Relaxed surfaces of HfAlZn2 (P4/mmm)

Miller indices refer to the conventional cell with roughly a = 4.0 Å, c = 4.0 Å. A slab's termination, or an adsorbate's site, needn't be the most stable one. Unless it was free, the lattice is the bulk crystal's, which may come from another functional.

A (001) slab (4 Al, 4 Hf and 8 Zn atoms), relaxed in PBEsol with the first 8 atoms held:
16
Lattice="3.9797 0 0 0 3.9797 0 0 0 29.0271" pbc="T T F"
Zn 1.99 0 11.508
Zn 0 1.99 11.508
Hf 0 0 13.512
Al 1.99 1.99 13.512
Zn 1.99 0 15.515
Zn 0 1.99 15.515
Hf 0 0 17.519
Al 1.99 1.99 17.519
Zn 1.99 0 7.631
Zn 0 1.99 7.631
Hf 0 0 9.484
Al 1.99 1.99 9.564
Zn 1.99 0 19.541
Zn 0 1.99 19.541
Hf 0 0 21.513
Al 1.99 1.99 21.499

A (111) slab (7 Al, 7 Hf and 14 Zn atoms), relaxed in PBEsol:
28
Lattice="5.6281 0 0 2.8141 4.897 0 0 0 28.8182" pbc="T T F"
Al 2.814 0.069 7.347
Zn 1.452 2.393 7.484
Zn 4.176 2.393 7.484
Hf 2.814 4.875 7.6
Hf 5.628 3.276 9.734
Zn 1.431 0.825 9.819
Zn 4.198 0.825 9.819
Al 2.814 3.269 9.847
Hf 2.814 1.671 12.128
Al 5.628 1.672 12.094
Zn 4.231 4.112 12.1
Zn 7.025 4.112 12.1
Al 2.814 0.046 14.409
Hf 5.628 0.046 14.409
Zn 4.221 2.494 14.409
Zn 7.035 2.494 14.409
Zn 1.417 0.877 16.718
Zn 4.211 0.877 16.718
Al 2.814 3.317 16.724
Hf 5.628 3.317 16.69
Al 5.628 1.72 18.972
Zn 4.245 4.163 18.999
Zn 7.012 4.163 18.999
Hf 2.814 1.712 19.084
Hf 5.628 0.114 21.219
Zn 4.266 2.595 21.334
Zn 6.99 2.595 21.334
Al 2.814 0.023 21.471

A (100) slab (4 Al, 4 Hf and 8 Zn atoms), relaxed in PBEsol with the first 8 atoms held:
16
Lattice="3.9797 0 0 0 4.0077 0 0 0 28.9289" pbc="T T F"
Hf 0 0 11.48
Zn 1.99 2.004 11.48
Al 1.99 0 13.47
Zn 0 2.004 13.47
Hf 0 0 15.459
Zn 1.99 2.004 15.459
Al 1.99 0 17.449
Zn 0 2.004 17.449
Hf 0 0 7.486
Zn 1.99 2.004 7.589
Al 1.99 0 9.473
Zn 0 2.004 9.463
Hf 0 0 19.436
Zn 1.99 2.004 19.44
Zn 0 2.004 21.348
Al 1.99 0 21.397

A (110) slab (12 Al, 12 Hf and 24 Zn atoms), relaxed in PBEsol:
48
Lattice="5.6281 0 0 0 8.0155 0 0 0 31.8844" pbc="T T F"
Zn 1.43 6.012 7.732
Zn 4.198 6.012 7.732
Al 2.814 0.031 8.792
Al 2.814 3.976 8.792
Hf 0 0.004 8.947
Hf 0 4.004 8.947
Zn 1.444 2.004 10.191
Zn 4.184 2.004 10.191
Zn 1.4 6.012 10.383
Zn 4.228 6.012 10.383
Al 0 0.032 11.734
Hf 2.814 0.016 11.716
Al 0 3.975 11.734
Hf 2.814 3.992 11.716
Zn 1.412 2.004 13.125
Zn 4.216 2.004 13.125
Zn 1.399 6.012 13.128
Zn 4.229 6.012 13.128
Hf 0 0.004 14.542
Hf 0 4.003 14.542
Al 2.814 4.016 14.532
Al 2.814 8.007 14.532
Zn 1.41 2.004 15.943
Zn 4.218 2.004 15.943
Zn 1.404 6.012 15.942
Zn 4.224 6.012 15.942
Hf 2.814 4.012 17.342
Hf 2.814 8.011 17.342
Al 0 0.008 17.352
Al 0 4 17.352
Zn 1.415 2.004 18.756
Zn 4.214 2.004 18.756
Zn 1.402 6.012 18.759
Zn 4.226 6.012 18.759
Hf 0 4.023 20.169
Al 2.814 4.04 20.151
Hf 0 8 20.169
Al 2.814 7.983 20.151
Zn 1.414 2.004 21.501
Zn 4.214 2.004 21.501
Zn 1.37 6.012 21.694
Zn 4.258 6.012 21.694
Hf 2.814 4.011 22.938
Hf 2.814 8.012 22.938
Al 0 4.039 23.093
Al 0 7.984 23.093
Zn 1.384 2.004 24.153
Zn 4.244 2.004 24.153

A (101) slab (12 Al, 12 Hf and 24 Zn atoms), relaxed in PBEsol:
48
Lattice="5.648 0 0 0 7.9594 0 0 0 31.9436" pbc="T T F"
Zn 1.405 5.97 7.712
Al 4.345 5.97 7.692
Zn 0.024 4.015 8.869
Zn 0.024 7.924 8.869
Hf 2.859 0.02 8.959
Hf 2.859 3.96 8.959
Al 1.408 1.99 10.238
Zn 4.334 1.99 10.163
Al 1.485 5.97 10.401
Zn 4.246 5.97 10.382
Hf 0.041 0.012 11.732
Zn 2.862 0.02 11.743
Hf 0.041 3.968 11.732
Zn 2.862 3.959 11.743
Zn 1.459 1.99 13.135
Al 4.28 1.99 13.127
Zn 1.459 5.97 13.168
Al 4.287 5.97 13.156
Hf 2.885 0.005 14.559
Zn 0.059 3.985 14.561
Hf 2.885 3.974 14.559
Zn 0.059 7.954 14.561
Al 1.477 1.99 15.969
Zn 4.304 1.99 15.971
Al 1.485 5.97 15.974
Zn 4.307 5.97 15.973
Zn 2.904 0.006 17.382
Hf 0.078 3.985 17.385
Zn 2.904 3.974 17.382
Hf 0.078 7.954 17.385
Zn 1.504 1.99 18.776
Al 4.323 1.99 18.788
Zn 1.504 5.97 18.808
Al 4.33 5.97 18.817
Zn 0.101 4 20.201
Hf 2.921 3.992 20.212
Zn 0.101 7.939 20.201
Hf 2.921 7.947 20.212
Al 1.478 1.99 21.543
Zn 4.365 1.99 21.562
Al 1.555 5.97 21.706
Zn 4.276 5.97 21.78
Hf 0.104 3.999 22.984
Hf 0.104 7.94 22.984
Zn 2.939 0.035 23.075
Zn 2.939 3.945 23.075
Zn 1.558 1.99 24.232
Al 4.265 1.99 24.252

A (112) slab (14 Al, 14 Hf and 28 Zn atoms), relaxed in PBEsol:
56
Lattice="5.6281 0 0 0 13.8185 0 0 0 26.4261" pbc="T T F"
Zn 1.329 0.047 7.625
Zn 4.299 0.047 7.625
Al 2.814 2.461 8.282
Hf 0 2.302 8.412
Hf 0 9.175 8.419
Al 2.814 9.449 8.409
Zn 1.376 11.566 8.991
Zn 4.252 11.566 8.991
Zn 1.465 4.625 9.08
Zn 4.163 4.625 9.08
Al 0 6.838 9.823
Hf 2.814 7.021 9.884
Hf 2.814 0.045 9.973
Al 0 0.057 10.061
Zn 1.43 2.34 10.786
Zn 4.198 2.34 10.786
Zn 1.39 9.236 10.791
Zn 4.238 9.236 10.791
Al 2.814 4.678 11.546
Al 2.814 11.531 11.544
Hf 0 4.613 11.55
Hf 0 11.558 11.582
Zn 1.418 0.024 12.431
Zn 4.21 0.024 12.431
Zn 1.4 6.948 12.355
Zn 4.228 6.948 12.355
Al 0 2.357 13.213
Hf 2.814 2.357 13.213
Al 0 9.266 13.213
Hf 2.814 9.266 13.213
Zn 1.418 4.69 13.996
Zn 4.21 4.69 13.996
Zn 1.4 11.584 14.071
Zn 4.228 11.584 14.071
Hf 0 6.975 14.845
Al 2.814 0.036 14.881
Hf 0 0.101 14.876
Al 2.814 7.002 14.882
Zn 1.43 2.375 15.64
Zn 4.198 2.375 15.64
Zn 1.39 9.296 15.635
Zn 4.238 9.296 15.635
Al 0 4.657 16.366
Hf 2.814 4.669 16.453
Hf 2.814 11.512 16.542
Al 0 11.695 16.603
Zn 1.465 0.09 17.346
Zn 4.163 0.09 17.346
Zn 1.376 6.967 17.435
Zn 4.252 6.967 17.435
Hf 0 2.413 18.014
Al 2.814 9.083 18.017
Hf 0 9.358 18.007
Al 2.814 2.253 18.144
Zn 1.329 4.667 18.801
Zn 4.299 4.667 18.801

A (113) slab (9 Al, 9 Hf and 18 Zn atoms), relaxed in PBEsol:
36
Lattice="5.6281 0 0 2.8141 9.3452 0 0 0 24.6546" pbc="T T F"
Al 2.814 0.174 7.61
Zn 4.311 4.655 7.63
Zn 6.945 4.655 7.63
Hf 2.814 9.259 7.579
Zn 1.369 2.162 8.553
Zn 4.259 2.162 8.553
Al 2.814 6.753 8.653
Hf 5.628 6.877 8.669
Hf 2.814 4.242 9.935
Zn 4.208 8.929 9.931
Zn 7.048 8.929 9.931
Al 5.628 4.31 10.009
Al 2.814 1.7 11.079
Hf 5.628 1.731 11.1
Zn 4.209 6.402 11.108
Zn 7.047 6.402 11.108
Zn 1.407 3.849 12.327
Zn 4.221 3.849 12.327
Al 2.814 8.522 12.327
Hf 5.628 8.522 12.327
Zn 1.395 1.296 13.546
Zn 4.233 1.296 13.546
Hf 2.814 5.967 13.554
Al 5.628 5.998 13.576
Al 2.814 3.388 14.646
Hf 5.628 3.456 14.72
Zn 4.208 8.115 14.723
Zn 7.048 8.115 14.723
Hf 2.814 0.821 15.985
Al 5.628 0.945 16.001
Zn 4.183 5.536 16.101
Zn 7.073 5.536 16.101
Zn 1.497 3.043 17.025
Zn 4.131 3.043 17.025
Al 5.628 7.524 17.044
Hf 2.814 7.784 17.075

A (221) slab (16 Al, 16 Hf and 32 Zn atoms), relaxed in PBEsol:
64
Lattice="5.6281 0 0 0 16.9902 0 0 0 25.6207" pbc="T T F"
Zn 1.407 1.298 7.692
Zn 4.221 1.298 7.692
Al 0 16.055 7.964
Al 2.814 7.461 8.116
Hf 0 7.688 8.228
Hf 2.814 16.004 8.256
Zn 1.448 13.553 8.792
Zn 4.18 13.553 8.792
Zn 1.338 5.261 8.857
Zn 4.29 5.261 8.857
Al 0 2.971 9.208
Al 2.814 11.294 9.306
Hf 2.814 2.866 9.507
Hf 0 11.246 9.603
Zn 1.445 8.975 10.13
Zn 4.183 8.975 10.13
Zn 1.413 0.465 10.202
Zn 4.215 0.465 10.202
Hf 0 15.076 10.675
Hf 2.814 6.62 10.893
Al 0 6.69 10.865
Al 2.814 15.076 10.856
Zn 1.38 4.29 11.474
Zn 4.248 4.29 11.474
Zn 1.417 12.755 11.487
Zn 4.211 12.755 11.487
Hf 0 1.926 12.11
Al 2.814 1.959 12.131
Hf 2.814 10.421 12.099
Al 0 10.38 12.236
Zn 1.402 8.078 12.847
Zn 4.226 8.078 12.847
Zn 1.402 16.528 12.774
Zn 4.226 16.528 12.774
Al 0 14.226 13.385
Hf 0 5.689 13.511
Al 2.814 5.657 13.49
Hf 2.814 14.184 13.522
Zn 1.38 3.325 14.147
Zn 4.248 3.325 14.147
Zn 1.417 11.851 14.133
Zn 4.211 11.851 14.133
Hf 2.814 0.995 14.727
Al 0 0.926 14.756
Al 2.814 9.53 14.765
Hf 0 9.529 14.945
Zn 1.413 7.15 15.419
Zn 4.215 7.15 15.419
Zn 1.445 15.631 15.491
Zn 4.183 15.631 15.491
Hf 0 13.36 16.018
Hf 2.814 4.75 16.114
Al 2.814 13.311 16.314
Al 0 4.644 16.413
Zn 1.338 2.354 16.764
Zn 4.29 2.354 16.764
Zn 1.448 11.052 16.829
Zn 4.18 11.052 16.829
Hf 2.814 8.602 17.365
Hf 0 16.917 17.393
Al 2.814 0.155 17.505
Al 0 8.551 17.656
Zn 1.407 6.318 17.929
Zn 4.221 6.318 17.929

A (212) slab (16 Al, 16 Hf and 32 Zn atoms), relaxed in PBEsol:
64
Lattice="5.648 0 0 0.0397 16.891 0 0 0 25.6455" pbc="T T F"
Zn 2.862 0.095 7.556
Hf 0.065 16.755 7.571
Al 4.365 2.337 8.111
Zn 1.345 2.306 8.216
Zn 4.272 10.938 8.284
Al 1.487 10.954 8.277
Zn 0.019 4.598 8.799
Zn 2.852 13.154 8.752
Hf 0.036 13.288 8.814
Hf 2.854 4.579 9.005
Al 1.5 7.054 9.376
Zn 4.196 7.051 9.442
Zn 1.5 15.515 9.48
Al 4.236 15.525 9.492
Zn 2.873 9.332 9.787
Zn 0.013 0.934 10.227
Hf 2.844 0.994 10.225
Hf 0.045 9.398 10.166
Zn 1.423 11.796 10.809
Al 4.328 11.788 10.812
Zn 4.297 3.234 10.919
Al 1.423 3.261 10.955
Hf 5.651 5.645 11.404
Zn 0.056 14.103 11.496
Hf 2.884 14.098 11.474
Zn 2.83 5.623 11.569
Zn 1.497 7.94 12.089
Al 4.264 7.974 12.126
Al 1.494 16.425 12.185
Zn 4.317 16.421 12.162
Hf 2.863 10.351 12.697
Zn 0.05 10.346 12.753
Hf 0.06 1.871 12.948
Zn 2.873 1.876 12.892
Al 4.307 4.248 13.519
Al 1.469 12.688 13.46
Zn 4.294 12.693 13.484
Zn 1.426 4.283 13.556
Zn 0.093 6.599 14.076
Zn 2.907 15.011 14.15
Hf 2.92 6.577 14.242
Hf 0.079 15.016 14.172
Al 1.5 8.961 14.69
Zn 4.274 8.988 14.727
Zn 1.501 0.427 14.836
Al 4.243 0.434 14.834
Hf 0.079 11.228 15.42
Zn 2.91 11.289 15.418
Hf 2.878 2.824 15.479
Zn 0.05 2.89 15.859
Zn 4.375 5.171 16.204
Zn 1.463 13.598 16.166
Al 4.375 13.588 16.154
Al 1.424 5.169 16.269
Hf 0.069 7.643 16.641
Zn 2.904 7.624 16.847
Hf 2.927 15.826 16.831
Zn 0.111 15.96 16.893
Al 1.436 1.268 17.369
Zn 4.3 1.284 17.362
Zn 1.578 9.916 17.43
Al 4.207 9.886 17.534
Zn 0.061 12.128 18.089
Hf 2.898 12.359 18.075

A (211) slab (14 Al, 14 Hf and 28 Zn atoms), relaxed in PBEsol:
56
Lattice="5.648 0 0 -0.0793 13.8183 0 0 0 26.3862" pbc="T T F"
Zn 1.36 0.048 7.638
Al 4.314 13.748 7.627
Hf -0.003 2.304 8.378
Zn 2.815 2.351 8.382
Hf 5.548 9.059 8.43
Zn 2.724 9.369 8.443
Al 1.299 11.49 8.942
Al 1.479 4.632 8.999
Zn 4.209 11.485 9.017
Zn 4.179 4.606 9.096
Zn 0.017 6.813 9.905
Hf 2.841 6.994 9.872
Hf 2.741 13.782 9.929
Zn 5.639 0.009 10.041
Zn 1.434 2.298 10.76
Al 4.234 2.27 10.778
Zn 1.347 9.192 10.788
Al 4.217 9.206 10.806
Zn 2.825 4.603 11.522
Zn 2.77 11.471 11.519
Hf 0.007 4.549 11.555
Hf -0.044 11.507 11.581
Al 1.412 6.868 12.345
Zn 4.226 6.864 12.354
Al 1.364 13.789 12.391
Zn 4.168 13.78 12.386
Zn 0.02 2.276 13.193
Hf 2.844 2.276 13.193
Zn -0.02 9.185 13.193
Hf 2.804 9.185 13.193
Zn 1.44 4.591 14
Al 4.245 4.582 13.995
Zn 1.383 11.507 14.032
Al 4.196 11.502 14.041
Hf 0.033 0.003 14.831
Hf 0.004 6.864 14.805
Zn 2.839 6.9 14.867
Zn 2.784 13.768 14.865
Al 1.454 2.283 15.609
Zn 4.254 2.254 15.626
Al 1.391 9.165 15.58
Zn 4.261 9.178 15.598
Zn 0.049 4.543 16.345
Hf 2.868 4.589 16.457
Hf 2.768 11.376 16.514
Zn -0.056 11.558 16.482
Zn 1.429 13.764 17.29
Zn 1.399 6.886 17.369
Al 4.309 6.881 17.444
Al 4.129 13.739 17.387
Zn 2.884 9.001 17.943
Hf 0.042 2.248 18.008
Zn 2.873 2.202 18.004
Hf 0.06 9.312 17.956
Zn 4.328 4.504 18.748
Al 1.295 4.623 18.759

A (001) slab (16 Al, 16 Hf and 32 Zn atoms), relaxed in PBEsol:
64
Lattice="3.9797 0 0 0 15.9188 0 0 0 31.0309" pbc="T T F"
Zn 0 13.978 7.648
Zn 1.99 15.77 7.631
Zn 0 9.996 7.698
Zn 1.99 12.071 7.679
Hf 0 0.05 9.516
Al 1.99 2.042 9.458
Hf 0 3.974 9.516
Al 1.99 5.909 9.542
Hf 0 7.874 9.467
Al 1.99 9.869 9.501
Hf 0 11.972 9.536
Al 1.99 13.964 9.688
Zn 1.99 0.062 11.535
Zn 0 2.018 11.507
Zn 1.99 3.978 11.513
Zn 0 5.94 11.509
Zn 1.99 7.912 11.478
Zn 0 9.909 11.476
Zn 1.99 11.918 11.519
Zn 0 13.969 11.558
Hf 0 0.022 13.527
Al 1.99 2 13.542
Hf 0 3.979 13.532
Al 1.99 5.96 13.52
Hf 0 7.946 13.491
Al 1.99 9.935 13.499
Hf 0 11.929 13.486
Al 1.99 13.938 13.522
Zn 0 1.988 15.536
Zn 1.99 3.984 15.538
Zn 0 5.972 15.515
Zn 1.99 7.953 15.502
Zn 0 9.947 15.495
Zn 1.99 11.943 15.493
Zn 0 13.931 15.516
Zn 1.99 15.912 15.529
Al 1.99 1.975 17.532
Hf 0 3.97 17.545
Al 1.99 5.978 17.509
Hf 0 7.982 17.504
Al 1.99 9.96 17.489
Hf 0 11.938 17.499
Al 1.99 13.919 17.511
Hf 0 15.905 17.54
Zn 1.99 3.958 19.512
Zn 0 6.01 19.473
Zn 1.99 8.021 19.496
Zn 0 9.977 19.524
Zn 1.99 11.938 19.518
Zn 0 13.9 19.522
Zn 0 1.95 19.555
Zn 1.99 15.872 19.553
Al 1.99 6.005 21.342
Al 1.99 1.91 21.53
Hf 0 4.013 21.495
Hf 0 8.009 21.515
Hf 0 11.934 21.515
Al 1.99 13.869 21.489
Al 1.99 10.002 21.573
Hf 0 15.833 21.564
Zn 0 2.037 23.333
Zn 1.99 4.111 23.352
Zn 0 6.018 23.383
Zn 1.99 7.811 23.4
